Relaxed crystal structures

LaIn3N4 (Cm), relaxed in r2SCAN:
{"group": "Cm", "cell": {"a": 13.315, "b": 3.672, "c": 6.358, "beta": 118.29}, "sites": [["La", "2a", 0, 0, 0], ["In", "2a", 0.2404, 0, 0.8939], ["In", "2a", 0.5004, 0, 0.4877], ["In", "2a", 0.7538, 0, 0.4157], ["N", "2a", 0.0551, 0, 0.6943], ["N", "2a", 0.308, 0, 0.2946], ["N", "2a", 0.5711, 0, 0.2484], ["N", "2a", 0.7961, 0, 0.7934]]}
